Relaxed point defects in Cu2CdGeTe3Se (Cm)

Each is one defect in a periodic cell, named by the atoms that it adds and removes. Nearby atoms may have rearranged, and its site needn't be the most stable one. Unless it was free, the lattice is the bulk crystal's, which may come from another functional.

Ti in place of one Cu atom (Cd6Cu11Ge6Se6Te18Ti, charge +1, atomic moments summing to 1.6 μB), loosely relaxed in r2SCAN+rVV10:
48
Lattice="-4.2197 -8.5692 5.8391 4.2197 -8.5692 -5.8391 8.6083 -4.2846 5.8458" pbc="T T T"
Se 4.139 -8.726 -4.429
Ge 2.161 -8.594 -2.948
Te 6.401 -10.837 -1.355
Te 2.124 -10.615 -1.322
Te 2.127 -6.543 -1.348
Cu 4.266 -10.832 0.024
Cu 4.259 -6.311 0.018
Ti -0.013 -15.158 0.073
Cu 4.326 -14.85 0.058
Cu 8.506 -10.64 0.057
Te 8.741 -12.885 1.241
Te 4.466 -8.569 1.22
Te 0.197 -4.3 1.218
Se 4.203 -12.844 1.303
Te 0.17 -12.728 1.311
Se -0.091 -8.561 1.279
Se 8.433 -8.587 1.28
Se 4.161 -4.283 1.266
Ge 6.575 -17.098 2.777
Cd 6.404 -12.849 2.826
Ge -2.003 -8.589 2.773
Cd 2.116 -8.568 2.789
Ge 6.543 -8.571 2.821
Cd 10.579 -8.576 2.843
Ge 2.281 -4.272 2.82
Cd 2.218 -17.139 2.855
Ge 2.329 -12.828 2.861
Te 6.355 -19.186 4.376
Te -1.97 -6.513 4.409
Te 6.433 -15.12 4.471
Te 2.179 -14.867 4.481
Te 2.191 -10.804 4.487
Te -2.072 -10.582 4.457
Te 6.467 -10.586 4.469
Te 6.465 -6.543 4.462
Te 2.198 -6.302 4.452
Cu 8.552 -14.821 5.808
Cu 0.042 -10.838 5.843
Cu 4.325 -10.579 5.845
Cu 4.32 -6.547 5.828
Cu 8.614 -6.356 5.805
Cu 4.299 -15.138 5.856
Cu 8.586 -10.838 5.852
Te 4.525 -12.855 7.024
Te 0.266 -8.574 7.037
Se 4.259 -8.562 7.104
Cd 2.166 -12.922 8.56
Cd 6.451 -8.494 8.599

Ti in place of one Cu atom (Cd6Cu11Ge6Se6Te18Ti, charge -1, atomic moments summing to 1.5 μB), loosely relaxed in r2SCAN+rVV10:
48
Lattice="-4.2197 -8.5692 5.8391 4.2197 -8.5692 -5.8391 8.6083 -4.2846 5.8458" pbc="T T T"
Se 4.486 -8.653 -4.802
Ge 2.393 -8.663 -3.031
Te 6.361 -10.803 -1.375
Te 2.046 -6.619 -1.299
Te 2.046 -10.618 -1.216
Ti 0.045 -15.079 -0.008
Cu 4.347 -14.832 0.042
Cu 4.239 -10.857 0.034
Cu 4.186 -6.322 0.025
Cu 8.458 -10.65 0.06
Cu -0.07 -6.544 0.101
Te 4.432 -8.586 1.233
Te 0.18 -4.259 1.231
Se 4.261 -12.853 1.328
Te 8.732 -12.863 1.299
Te 0.046 -12.791 1.34
Se -0.099 -8.602 1.269
Se 8.389 -8.599 1.29
Se 4.152 -4.278 1.274
Cd 2.208 -17.089 2.837
Ge 6.57 -17.098 2.775
Cd 10.678 -16.952 2.799
Ge 2.309 -12.81 2.849
Cd 6.433 -12.848 2.836
Ge -1.993 -8.579 2.802
Cd 2.084 -8.588 2.799
Ge 6.503 -8.58 2.836
Ge 2.263 -4.25 2.819
Cd 10.509 -8.739 2.867
Te -1.968 -10.679 4.35
Te 6.343 -19.188 4.412
Te -1.946 -6.414 4.388
Te 2.212 -6.303 4.427
Te 6.374 -15.12 4.48
Te 2.124 -14.865 4.504
Te 2.238 -10.777 4.534
Te 6.463 -10.59 4.499
Te 6.478 -6.54 4.472
Cu 8.712 -6.418 5.655
Cu 4.327 -6.486 5.833
Cu 4.241 -15.152 5.869
Cu 8.466 -14.893 5.865
Cu 0.074 -10.822 5.854
Cu 4.358 -10.566 5.919
Te 0.255 -8.551 7.037
Te 4.506 -12.875 7.05
Se 4.282 -8.513 7.115
Cd 2.147 -12.908 8.577

Ti in place of one Cu atom (Cd6Cu11Ge6Se6Te18Ti, charge -3), loosely relaxed in r2SCAN+rVV10:
48
Lattice="-4.2197 -8.5692 5.8391 4.2197 -8.5692 -5.8391 8.6083 -4.2846 5.8458" pbc="T T T"
Se 4.535 -8.666 -4.762
Ge 2.398 -8.686 -2.998
Te 6.349 -10.784 -1.377
Te 2.063 -6.616 -1.289
Te 2.058 -10.615 -1.113
Cu 8.471 -10.682 0.023
Cu 4.219 -6.356 0.018
Cu 4.324 -14.806 0.074
Cu 4.272 -10.871 0.107
Cu -0.033 -6.569 0.137
Te -0.321 -12.935 1.13
Te 4.403 -17.084 1.223
Se 8.328 -8.62 1.243
Se 4.107 -4.286 1.241
Te 8.731 -12.859 1.319
Se -0.06 -8.654 1.281
Te 4.412 -8.589 1.28
Te 0.163 -4.253 1.256
Se 4.297 -12.849 1.404
Ge 2.134 -12.657 2.736
Ge 6.569 -17.115 2.775
Cd 10.675 -16.877 2.844
Ge 6.496 -8.599 2.849
Ge 2.252 -4.24 2.824
Cd 2.22 -16.991 2.931
Cd 6.443 -12.812 2.851
Cd 10.375 -8.743 2.901
Cd 2.074 -8.625 2.86
Ge -1.957 -8.502 2.865
Te 6.333 -19.36 4.341
Te -1.92 -10.711 4.334
Te 6.498 -6.533 4.449
Te 2.178 -6.295 4.433
Te 6.339 -15.077 4.455
Te 2.133 -14.74 4.49
Te 6.487 -10.58 4.546
Te -2.048 -6.251 4.529
Te 2.3 -10.722 4.65
Cu 8.747 -6.409 5.645
Ti 8.538 -19.455 5.801
Cu 8.421 -14.917 5.835
Cu 4.328 -6.444 5.796
Cu 4.232 -15.157 5.855
Cu 0.092 -10.788 5.902
Cu 4.411 -10.536 6.022
Te 4.547 -12.891 7.049
Se 4.336 -8.436 7.124
Cd 2.142 -12.986 8.448

Ti in place of one Cu atom (Cd6Cu11Ge6Se6Te18Ti, charge -2, atomic moments summing to 0.8 μB), loosely relaxed in r2SCAN+rVV10:
48
Lattice="-4.2197 -8.5692 5.8391 4.2197 -8.5692 -5.8391 8.6083 -4.2846 5.8458" pbc="T T T"
Se 4.538 -8.7 -4.766
Ge 2.407 -8.682 -3.007
Te 6.326 -10.777 -1.369
Te 2.044 -6.629 -1.28
Te 2.022 -10.6 -1.133
Cu 4.34 -14.821 0.042
Cu 8.443 -10.635 0.033
Cu 4.188 -6.339 0.03
Cu 4.232 -10.869 0.087
Cu -0.054 -6.561 0.138
Te -0.227 -12.91 1.118
Te 4.441 -17.079 1.227
Te 8.746 -12.823 1.306
Se -0.087 -8.615 1.324
Te 4.414 -8.59 1.263
Se 8.361 -8.591 1.285
Te 0.155 -4.257 1.26
Se 4.11 -4.273 1.253
Se 4.267 -12.865 1.361
Ge 6.56 -17.088 2.772
Cd 6.427 -12.825 2.809
Ge 2.157 -12.689 2.757
Ge -1.989 -8.58 2.842
Ge 6.491 -8.591 2.848
Ge 2.253 -4.226 2.832
Cd 2.223 -17.001 2.921
Cd 10.677 -16.921 2.872
Cd 10.454 -8.757 2.883
Cd 2.099 -8.617 2.877
Te 6.294 -19.257 4.33
Te -1.919 -10.702 4.359
Te -1.989 -6.411 4.432
Te 2.206 -6.283 4.43
Te 6.343 -15.094 4.451
Te 2.116 -14.761 4.51
Te 6.475 -10.595 4.525
Te 6.488 -6.528 4.461
Te 2.298 -10.739 4.645
Cu 8.735 -6.435 5.64
Ti 8.555 -19.482 5.79
Cu 4.333 -6.435 5.825
Cu 4.227 -15.15 5.857
Cu 8.406 -14.873 5.872
Cu 0.104 -10.784 5.908
Cu 4.413 -10.52 6.02
Te 4.544 -12.877 7.054
Se 4.311 -8.439 7.153
Cd 2.133 -12.95 8.489

Ti in place of one Cu atom (Cd6Cu11Ge6Se6Te18Ti, atomic moments summing to 2.2 μB), relaxed in r2SCAN+rVV10:
48
Lattice="-4.2197 -8.5692 5.8391 4.2197 -8.5692 -5.8391 8.6083 -4.2846 5.8458" pbc="T T T"
Se 4.23 -8.717 -4.461
Ge 2.192 -8.61 -2.972
Te 6.399 -10.825 -1.361
Te 2.123 -10.635 -1.3
Te 2.121 -6.548 -1.333
Cu 4.322 -14.85 0.043
Cu 4.274 -10.843 0.031
Cu 8.505 -10.635 0.048
Cu 4.246 -6.321 0.035
Ti -0.012 -15.166 0.068
Te 8.703 -12.875 1.242
Te 4.45 -8.582 1.236
Te 0.189 -4.289 1.221
Se 4.227 -12.852 1.301
Te 0.095 -12.756 1.281
Se -0.076 -8.578 1.264
Se 8.427 -8.588 1.28
Se 4.156 -4.278 1.269
Ge 6.576 -17.093 2.77
Ge 2.302 -12.821 2.843
Cd 6.395 -12.839 2.812
Ge -1.983 -8.593 2.782
Cd 2.106 -8.582 2.801
Ge 6.536 -8.576 2.826
Cd 10.564 -8.62 2.843
Ge 2.272 -4.264 2.818
Cd 2.231 -17.1 2.887
Te 6.356 -19.196 4.374
Te -2.048 -10.617 4.436
Te -1.983 -6.489 4.405
Te 2.195 -6.305 4.438
Te 6.421 -15.102 4.454
Te 2.174 -14.855 4.513
Te 2.203 -10.791 4.508
Te 6.472 -10.592 4.477
Te 6.474 -6.538 4.467
Cu 8.539 -14.838 5.793
Cu 4.32 -6.527 5.821
Cu 8.641 -6.35 5.781
Cu 4.308 -15.137 5.865
Cu 0.05 -10.823 5.851
Cu 8.585 -10.836 5.868
Cu 4.34 -10.583 5.866
Te 4.529 -12.863 7.039
Te 0.247 -8.562 7.049
Se 4.271 -8.546 7.095
Cd 2.16 -12.92 8.558
Cd 6.447 -8.479 8.605

Ti in place of one Cu atom (Cd6Cu11Ge6Se6Te18Ti, charge +2, atomic moments summing to 0.8 μB), relaxed in r2SCAN+rVV10:
48
Lattice="-4.2197 -8.5692 5.8391 4.2197 -8.5692 -5.8391 8.6083 -4.2846 5.8458" pbc="T T T"
Se 4.123 -8.703 -4.409
Ge 2.121 -8.599 -2.928
Te 6.446 -10.847 -1.329
Te 2.153 -10.63 -1.306
Te 2.112 -6.555 -1.324
Cu 4.301 -10.82 0.04
Cu 4.246 -6.309 0.034
Ti -0.02 -15.181 0.072
Cu 4.308 -14.855 0.057
Cu 8.576 -10.647 0.071
Te 8.736 -12.901 1.236
Te 4.476 -8.561 1.233
Te 0.193 -4.289 1.229
Te 0.174 -12.791 1.319
Se 4.207 -12.847 1.293
Se -0.103 -8.579 1.288
Se 8.444 -8.58 1.277
Se 4.155 -4.282 1.274
Ge 6.575 -17.056 2.76
Cd 6.402 -12.843 2.826
Cd 2.12 -8.583 2.784
Ge 6.555 -8.577 2.823
Ge 2.28 -4.275 2.831
Cd 2.241 -17.154 2.884
Ge 2.357 -12.848 2.864
Cd 10.559 -8.599 2.863
Te 6.422 -19.183 4.352
Te -2.016 -6.531 4.412
Te 2.168 -6.317 4.44
Te 6.44 -15.112 4.484
Te 2.161 -14.875 4.489
Te 2.183 -10.821 4.481
Te -2.073 -10.604 4.472
Te 6.47 -10.588 4.471
Te 6.456 -6.546 4.468
Cu 4.292 -15.134 5.848
Cu 8.571 -14.851 5.816
Cu 0.042 -10.843 5.846
Cu 4.323 -10.581 5.829
Cu 4.294 -6.557 5.809
Cu 8.606 -6.332 5.813
Cu 8.571 -10.841 5.878
Te 4.525 -12.853 7.013
Te 0.261 -8.583 7.034
Se 4.251 -8.568 7.095
Cd 2.17 -12.966 8.534
Ge 6.586 -12.92 8.616
Cd 6.433 -8.483 8.589

Ru in place of one Cu atom (Cd6Cu11Ge6RuSe6Te18, charge +1, atomic moments summing to 1.6 μB), loosely relaxed in r2SCAN+rVV10:
48
Lattice="-4.2197 -8.5692 5.8391 4.2197 -8.5692 -5.8391 8.6083 -4.2846 5.8458" pbc="T T T"
Se 4.212 -8.596 -4.459
Ge 2.223 -8.59 -2.972
Te 6.423 -10.852 -1.339
Te 2.148 -10.625 -1.338
Te 2.135 -6.551 -1.34
Ru -0.026 -15.149 0.05
Cu 4.239 -14.847 0
Cu 4.274 -10.843 0.031
Cu 8.539 -10.61 0.048
Cu 4.264 -6.305 0.021
Te 0.106 -12.866 1.224
Te 8.764 -12.87 1.244
Te 4.471 -8.57 1.229
Te 0.207 -4.265 1.203
Se 4.187 -12.86 1.304
Se -0.071 -8.605 1.263
Se 8.423 -8.569 1.291
Se 4.2 -4.282 1.298
Ge 6.55 -17.118 2.768
Ge 2.277 -12.87 2.823
Cd 6.407 -12.838 2.809
Ge -1.984 -8.575 2.782
Cd 2.127 -8.581 2.799
Ge 6.54 -8.563 2.839
Cd 10.577 -8.597 2.844
Ge 2.289 -4.276 2.815
Cd 2.242 -17.149 2.884
Te -2.096 -6.499 4.432
Te 2.149 -6.308 4.441
Te 6.444 -19.145 4.482
Te 6.449 -15.118 4.454
Te 2.186 -14.872 4.492
Te 2.173 -10.835 4.465
Te -2.07 -10.584 4.451
Te 6.465 -10.591 4.48
Te 6.449 -6.533 4.496
Cu 8.58 -14.89 5.812
Cu 4.309 -10.593 5.846
Cu 4.271 -6.529 5.818
Cu 8.613 -6.268 5.824
Cu 4.322 -15.129 5.852
Cu 0.04 -10.846 5.851
Cu 8.589 -10.848 5.859
Te 4.534 -12.861 7.049
Te 0.244 -8.563 7.012
Se 4.231 -8.558 7.088
Cd 2.201 -12.88 8.629
Cd 6.443 -8.512 8.584

Ru in place of one Cu atom (Cd6Cu11Ge6RuSe6Te18, charge +3), loosely relaxed in r2SCAN+rVV10:
48
Lattice="-4.2197 -8.5692 5.8391 4.2197 -8.5692 -5.8391 8.6083 -4.2846 5.8458" pbc="T T T"
Se 4.192 -8.658 -4.555
Ge 2.201 -8.566 -3.022
Te 2.136 -6.544 -1.359
Te 6.466 -10.843 -1.342
Te 2.171 -10.586 -1.342
Cu 4.302 -10.842 0.027
Cu 8.613 -10.632 0.026
Cu 4.256 -6.309 0.017
Cu 4.204 -14.878 0.061
Ru -0.023 -15.088 0.183
Te 8.742 -12.887 1.229
Te 0.138 -12.748 1.206
Te 4.461 -8.569 1.222
Te 0.186 -4.29 1.231
Se 4.209 -12.861 1.3
Se -0.112 -8.552 1.33
Se 8.431 -8.576 1.257
Se 4.179 -4.294 1.293
Ge 6.61 -17.105 2.785
Ge 2.317 -12.846 2.813
Cd 6.414 -12.831 2.829
Cd 2.134 -8.585 2.808
Ge 6.541 -8.577 2.803
Cd 10.56 -8.589 2.83
Ge 2.278 -4.281 2.823
Cd 2.22 -17.144 2.854
Te 6.568 -19.196 4.501
Te 6.444 -15.117 4.468
Te 2.156 -14.869 4.454
Te 2.172 -10.842 4.474
Te -2.067 -10.599 4.469
Te 6.472 -10.581 4.476
Te 6.413 -6.556 4.473
Te -2.184 -6.488 4.546
Te 2.097 -6.317 4.46
Cu 4.286 -15.138 5.816
Cu 8.578 -14.771 5.779
Cu 4.314 -10.586 5.831
Cu 4.238 -6.557 5.811
Cu 8.58 -6.356 5.775
Cu 0.038 -10.855 5.858
Cu 8.593 -10.848 5.856
Te 4.503 -12.865 7.012
Te 0.283 -8.605 7.057
Se 4.266 -8.574 7.098
Cd 2.183 -12.928 8.59
Ge 6.541 -12.87 8.645
Cd 6.438 -8.491 8.623

Ru in place of one Cu atom (Cd6Cu11Ge6RuSe6Te18, charge -1, atomic moments summing to 1.7 μB), loosely relaxed in r2SCAN+rVV10:
48
Lattice="-4.2197 -8.5692 5.8391 4.2197 -8.5692 -5.8391 8.6083 -4.2846 5.8458" pbc="T T T"
Se 4.288 -8.639 -4.56
Ge 2.294 -8.633 -3.027
Te 6.394 -10.822 -1.362
Te 2.133 -6.587 -1.356
Te 2.126 -10.632 -1.308
Cu 4.208 -14.831 -0.037
Cu 4.268 -10.863 0.043
Cu 8.52 -10.608 0.022
Cu -0.006 -6.569 0.024
Cu 4.258 -6.319 0.015
Te 0.075 -12.895 1.199
Te 8.743 -12.86 1.243
Te 4.47 -8.587 1.237
Te 0.197 -4.289 1.218
Se 4.198 -12.866 1.325
Se -0.044 -8.609 1.268
Se 8.437 -8.584 1.288
Se 4.175 -4.285 1.274
Ge 6.509 -17.115 2.782
Ge 2.232 -12.798 2.827
Cd 6.405 -12.848 2.799
Cd 2.134 -8.579 2.821
Ge 6.55 -8.57 2.836
Cd 10.597 -8.628 2.84
Ge -1.941 -8.538 2.817
Ge 2.279 -4.26 2.812
Cd 2.208 -17.088 2.872
Te 6.4 -19.185 4.416
Te -2.043 -10.606 4.424
Te 2.152 -6.291 4.444
Te 6.456 -15.108 4.465
Te 2.198 -14.838 4.504
Te 2.238 -10.785 4.537
Te 6.48 -10.592 4.487
Te -2.155 -6.477 4.463
Te 6.451 -6.538 4.482
Cu 0.057 -10.831 5.847
Cu 4.28 -6.516 5.825
Cu 8.629 -6.333 5.789
Ru 8.507 -19.451 5.879
Cu 4.334 -15.127 5.864
Cu 8.577 -14.911 5.861
Cu 4.368 -10.575 5.911
Te 0.21 -8.528 7.003
Te 4.561 -12.867 7.075
Se 4.231 -8.526 7.13
Cd 2.183 -12.883 8.596
Cd 6.446 -8.512 8.619

Ru in place of one Cu atom (Cd6Cu11Ge6RuSe6Te18, charge -3), loosely relaxed in r2SCAN+rVV10:
48
Lattice="-4.2197 -8.5692 5.8391 4.2197 -8.5692 -5.8391 8.6083 -4.2846 5.8458" pbc="T T T"
Se 4.276 -8.632 -4.552
Ge 2.306 -8.684 -2.986
Te 6.402 -10.802 -1.36
Te 2.168 -6.566 -1.393
Te 2.158 -10.701 -1.247
Cu 4.167 -14.77 -0.049
Cu 8.536 -10.595 0.022
Cu 0.06 -6.657 0.003
Cu 4.286 -6.29 -0.012
Cu 0.021 -2.076 -0.012
Cu 0.014 -10.801 0.076
Cu 4.314 -10.829 0.101
Te 4.35 -17.039 1.128
Te 0.027 -13.097 1.184
Se 0.062 -8.714 1.21
Te 0.217 -4.345 1.19
Te 8.71 -12.823 1.314
Se 8.462 -8.57 1.277
Te 4.486 -8.543 1.264
Se 4.22 -4.255 1.252
Se 4.221 -12.841 1.366
Ge 6.456 -17.155 2.788
Ge 2.196 -12.737 2.837
Cd 2.153 -8.561 2.827
Cd 10.613 -8.578 2.825
Ge -1.847 -8.497 2.805
Ge 2.306 -4.243 2.789
Cd 2.185 -17.063 2.865
Cd 6.389 -12.875 2.876
Ge 6.579 -8.551 2.872
Te -2.062 -10.592 4.424
Te -2.189 -6.388 4.414
Te 2.129 -6.261 4.448
Te 6.448 -19.257 4.477
Te 6.492 -15.126 4.513
Te 2.246 -14.825 4.502
Te 6.507 -10.604 4.533
Te 6.432 -6.503 4.526
Te 2.284 -10.701 4.591
Ru 8.547 -19.556 5.79
Cu 0.063 -10.791 5.818
Cu 4.364 -15.075 5.906
Cu 4.241 -6.454 5.863
Cu 4.406 -10.536 5.97
Te 4.566 -12.824 7.141
Se 4.238 -8.472 7.156
Cd 2.201 -12.896 8.604
Cd 6.479 -8.457 8.571

Ru in place of one Cu atom (Cd6Cu11Ge6RuSe6Te18, charge -2, atomic moments summing to 0.9 μB), loosely relaxed in r2SCAN+rVV10:
48
Lattice="-4.2197 -8.5692 5.8391 4.2197 -8.5692 -5.8391 8.6083 -4.2846 5.8458" pbc="T T T"
Se 4.286 -8.629 -4.556
Ge 2.289 -8.7 -3.007
Te 6.402 -10.82 -1.366
Te 2.151 -6.608 -1.375
Te 2.137 -10.703 -1.257
Cu 4.169 -14.795 -0.064
Cu 8.517 -10.624 0.036
Cu 0.011 -6.599 -0.014
Cu 4.284 -6.32 -0.016
Cu 0.021 -2.066 -0.024
Cu 4.301 -10.863 0.069
Cu 0.003 -10.681 0.093
Te 0.046 -12.969 1.207
Te 4.474 -8.576 1.243
Te 0.201 -4.324 1.207
Se 4.213 -12.866 1.349
Te 8.711 -12.879 1.269
Se -0.013 -8.621 1.255
Se 8.428 -8.588 1.283
Se 4.211 -4.293 1.263
Ge 6.457 -17.142 2.767
Cd 6.401 -12.895 2.846
Ge 2.218 -12.783 2.821
Cd 2.135 -8.572 2.826
Ge 6.549 -8.573 2.846
Cd 10.584 -8.643 2.84
Ge 2.295 -4.257 2.792
Cd 2.197 -17.086 2.866
Ge -1.901 -8.525 2.85
Te -2.058 -10.64 4.425
Te -2.197 -6.399 4.432
Te 2.133 -6.278 4.439
Te 6.414 -19.215 4.454
Te 6.488 -15.137 4.505
Te 2.241 -14.832 4.5
Te 2.236 -10.769 4.547
Te 6.477 -10.605 4.489
Te 6.454 -6.539 4.489
Ru 8.52 -19.49 5.842
Cu 0.048 -10.827 5.844
Cu 4.264 -6.52 5.81
Cu 4.359 -15.101 5.903
Cu 4.367 -10.574 5.913
Te 0.138 -8.493 6.952
Te 4.581 -12.844 7.113
Se 4.218 -8.52 7.122
Cd 2.203 -12.887 8.61
Cd 6.437 -8.476 8.57

Ru in place of one Cu atom (Cd6Cu11Ge6RuSe6Te18, atomic moments summing to 2.5 μB), loosely relaxed in r2SCAN+rVV10:
48
Lattice="-4.2197 -8.5692 5.8391 4.2197 -8.5692 -5.8391 8.6083 -4.2846 5.8458" pbc="T T T"
Se 4.14 -8.634 -4.521
Ge 2.209 -8.6 -2.986
Te 6.399 -10.82 -1.363
Te 2.126 -6.547 -1.365
Te 2.132 -10.612 -1.325
Cu 4.24 -14.858 0.041
Cu 4.272 -10.847 0.034
Cu 8.513 -10.605 0.038
Cu 4.25 -6.318 0.021
Ru -0.036 -15.099 0.071
Te 4.446 -17.135 1.219
Te 8.731 -12.865 1.247
Te 4.455 -8.577 1.237
Te 0.186 -4.289 1.224
Se 4.178 -12.851 1.328
Te 0.144 -12.793 1.29
Se -0.081 -8.571 1.288
Se 8.421 -8.57 1.29
Se 4.155 -4.287 1.279
Cd 2.135 -17.115 2.832
Ge 6.536 -17.14 2.815
Cd 6.39 -12.861 2.831
Cd 2.113 -8.567 2.815
Ge 6.534 -8.569 2.838
Cd 10.592 -8.564 2.842
Ge -1.996 -8.531 2.808
Ge 2.267 -4.271 2.826
Ge 2.273 -12.808 2.866
Te 6.411 -19.201 4.457
Te 6.458 -15.127 4.488
Te 2.175 -14.858 4.484
Te 2.189 -10.792 4.519
Te -2.087 -10.562 4.458
Te 6.463 -10.596 4.483
Te -2.092 -6.48 4.472
Te 6.441 -6.539 4.48
Te 2.142 -6.298 4.466
Cu 4.277 -6.532 5.829
Cu 8.592 -6.331 5.826
Cu 4.309 -15.122 5.852
Cu 8.587 -14.857 5.853
Cu 0.025 -10.832 5.854
Cu 8.593 -10.843 5.856
Cu 4.332 -10.58 5.875
Te 4.523 -12.859 7.062
Se 4.221 -8.548 7.123
Cd 2.154 -12.885 8.603
Cd 6.435 -8.513 8.615

Ru in place of one Cu atom (Cd6Cu11Ge6RuSe6Te18, charge +2, atomic moments summing to 0.8 μB), loosely relaxed in r2SCAN+rVV10:
48
Lattice="-4.2197 -8.5692 5.8391 4.2197 -8.5692 -5.8391 8.6083 -4.2846 5.8458" pbc="T T T"
Se 4.192 -8.581 -4.566
Ge 2.209 -8.567 -3.009
Te 6.408 -10.828 -1.371
Te 2.142 -10.606 -1.347
Te 2.136 -6.551 -1.343
Cu 4.269 -14.88 0.024
Cu 4.267 -10.849 0.017
Cu 8.507 -10.623 0.043
Cu 4.262 -6.306 0.023
Ru 0.02 -15.097 0.063
Te 8.741 -12.877 1.237
Te 0.09 -12.824 1.237
Te 4.464 -8.572 1.217
Te 0.211 -4.284 1.218
Se 4.198 -12.866 1.281
Se -0.078 -8.597 1.281
Se 8.408 -8.576 1.278
Se 4.207 -4.284 1.298
Cd 2.215 -17.12 2.84
Ge 6.596 -17.122 2.807
Ge 2.302 -12.855 2.807
Cd 6.398 -12.828 2.815
Ge -1.999 -8.588 2.782
Cd 2.133 -8.577 2.801
Ge 6.527 -8.569 2.826
Ge 2.299 -4.278 2.816
Cd 10.53 -8.594 2.86
Te 6.43 -15.11 4.459
Te 2.173 -14.864 4.47
Te 2.176 -10.839 4.462
Te -2.061 -10.587 4.461
Te 6.466 -10.587 4.482
Te -2.073 -6.514 4.464
Te 6.45 -6.548 4.493
Te 2.168 -6.311 4.453
Te 6.464 -19.17 4.554
Cu 8.564 -14.861 5.788
Cu 4.31 -10.595 5.845
Cu 4.29 -6.547 5.838
Cu 8.611 -6.309 5.808
Cu 4.299 -15.125 5.853
Cu 8.59 -10.855 5.859
Cu 0.045 -10.847 5.853
Te 4.518 -12.858 7.054
Te 0.283 -8.594 7.051
Se 4.255 -8.577 7.109
Cd 2.197 -12.885 8.644
Cd 6.458 -8.502 8.602

V in place of one Cu atom (Cd6Cu11Ge6Se6Te18V, charge +4, atomic moments summing to 3.4 μB), relaxed in r2SCAN+rVV10:
48
Lattice="-4.2197 -8.5692 5.8391 4.2197 -8.5692 -5.8391 8.6083 -4.2846 5.8458" pbc="T T T"
Se 4.141 -8.691 -4.464
Ge 2.159 -8.57 -2.98
Te 6.411 -10.845 -1.357
Te 2.142 -10.6 -1.345
Te 2.122 -6.539 -1.338
Cu 4.3 -14.863 0.034
Cu 4.273 -10.842 0.021
Cu 4.255 -6.312 0.017
V -0.018 -15.152 0.081
Cu 8.522 -10.627 0.05
Te 8.726 -12.885 1.225
Te 4.454 -8.576 1.223
Te 0.185 -4.277 1.216
Se 4.2 -12.857 1.292
Te 0.178 -12.76 1.28
Se 8.451 -8.582 1.28
Se -0.103 -8.542 1.293
Se 4.175 -4.292 1.278
Ge 6.583 -17.072 2.782
Ge 2.336 -12.854 2.844
Cd 6.4 -12.848 2.824
Cd 2.117 -8.566 2.796
Ge 6.554 -8.574 2.808
Cd 10.593 -8.578 2.848
Ge 2.283 -4.284 2.807
Cd 2.222 -17.143 2.863
Te 6.409 -19.162 4.406
Te -2.029 -6.519 4.432
Te 6.457 -15.102 4.491
Te 2.188 -14.876 4.494
Te 2.176 -10.824 4.471
Te -2.066 -10.594 4.47
Te 6.459 -10.588 4.472
Te 6.449 -6.549 4.462
Te 2.189 -6.306 4.46
Cu 8.588 -14.808 5.817
Cu 4.309 -10.586 5.822
Cu 4.31 -6.571 5.834
Cu 8.606 -6.333 5.793
Cu 4.314 -15.132 5.857
Cu 0.048 -10.849 5.855
Cu 8.572 -10.82 5.856
Te 4.508 -12.85 7.032
Te 0.27 -8.58 7.054
Se 4.256 -8.579 7.11
Cd 2.169 -12.913 8.593
Ge 6.585 -12.892 8.623
Cd 6.447 -8.503 8.6

V in place of one Cu atom (Cd6Cu11Ge6Se6Te18V, charge +2, atomic moments summing to 1.7 μB), relaxed in r2SCAN+rVV10:
48
Lattice="-4.2197 -8.5692 5.8391 4.2197 -8.5692 -5.8391 8.6083 -4.2846 5.8458" pbc="T T T"
Se 4.14 -8.692 -4.454
Ge 2.146 -8.566 -2.964
Te 6.433 -10.835 -1.342
Te 2.145 -10.598 -1.333
Te 2.127 -6.532 -1.342
Cu 4.284 -14.868 0.037
Cu 4.285 -10.834 0.024
Cu 4.258 -6.309 0.023
V -0.024 -15.155 0.106
Cu 8.556 -10.635 0.056
Te 8.734 -12.887 1.231
Te 4.47 -8.568 1.22
Te 0.195 -4.287 1.224
Se 4.206 -12.858 1.284
Te 0.176 -12.762 1.279
Se -0.104 -8.557 1.303
Se 8.434 -8.577 1.277
Se 4.168 -4.287 1.281
Ge 6.592 -17.071 2.774
Ge 2.351 -12.847 2.848
Cd 6.4 -12.836 2.821
Cd 2.129 -8.57 2.793
Ge 6.545 -8.571 2.819
Cd 10.574 -8.58 2.835
Ge 2.282 -4.269 2.826
Cd 2.23 -17.145 2.862
Te 6.433 -19.17 4.407
Te -2.053 -6.523 4.435
Te 2.169 -6.305 4.449
Te 6.435 -15.106 4.476
Te 2.17 -14.87 4.477
Te 2.181 -10.824 4.471
Te -2.064 -10.599 4.469
Te 6.471 -10.584 4.469
Te 6.45 -6.547 4.468
Cu 8.564 -14.814 5.805
Cu 4.321 -10.585 5.831
Cu 4.293 -6.554 5.821
Cu 8.607 -6.341 5.796
Cu 4.293 -15.131 5.852
Cu 0.048 -10.848 5.852
Cu 8.584 -10.837 5.858
Te 4.514 -12.852 7.023
Te 0.277 -8.588 7.042
Se 4.259 -8.572 7.097
Cd 2.171 -12.931 8.573
Ge 6.577 -12.901 8.626
Cd 6.444 -8.486 8.599
